Relaxed surfaces of TiV2C3 (Immm)

Miller indices refer to the conventional cell with roughly a = 3.0 Å, b = 4.2 Å, c = 8.9 Å. A slab's termination, or an adsorbate's site, needn't be the most stable one. Unless it was free, the lattice is the bulk crystal's, which may come from another functional.

A (103) slab (15 C, 5 Ti and 10 V atoms), relaxed in r2SCAN:
30
Lattice="4.2066 0 0 -2.1033 6.2993 0 0 0 23.1449" pbc="T T F"
C 0 2.096 7.326
C 0 6.244 7.342
Ti 2.103 2.093 7.42
C 2.103 4.218 7.363
V 0 4.189 7.527
V 2.103 6.267 7.537
C 0 4.165 9.442
C 2.103 6.288 9.45
Ti 2.103 0.012 9.523
V 0 2.095 9.512
C 2.103 2.115 9.472
V 2.103 4.158 9.531
C 0 2.071 11.549
V 2.103 6.298 11.548
C 2.103 0.014 11.596
V 2.103 2.087 11.597
Ti 0 4.192 11.572
C 2.103 4.192 11.572
Ti 0 2.074 13.622
V 2.103 4.227 13.614
V 0 6.29 13.633
C 2.103 2.097 13.695
C 0 4.22 13.703
C 2.103 6.27 13.673
V 2.103 2.118 15.608
V 0 4.196 15.618
Ti 2.103 6.292 15.725
C 0 2.14 15.803
C 2.103 4.167 15.782
C 0 6.289 15.819

A (010) slab (15 C, 5 Ti and 10 V atoms), relaxed in r2SCAN:
30
Lattice="2.9708 0 0 0 8.9048 0 0 0 23.1132" pbc="T T F"
C 1.485 1.541 7.317
C 1.485 4.452 7.326
C 1.485 7.364 7.317
Ti 0 0 7.387
V 0 2.986 7.521
V 0 5.919 7.521
C 0 0 9.42
C 0 2.934 9.445
C 0 5.971 9.445
V 1.485 1.437 9.498
Ti 1.485 4.452 9.501
V 1.485 7.468 9.498
Ti 0 0 11.557
C 1.485 1.515 11.557
V 0 2.982 11.557
C 1.485 4.452 11.557
V 0 5.923 11.557
C 1.485 7.39 11.557
V 1.485 1.437 13.615
Ti 1.485 4.452 13.612
V 1.485 7.468 13.615
C 0 0 13.694
C 0 2.934 13.668
C 0 5.971 13.668
V 0 2.986 15.592
V 0 5.919 15.592
Ti 0 0 15.726
C 1.485 1.541 15.796
C 1.485 4.452 15.787
C 1.485 7.364 15.796
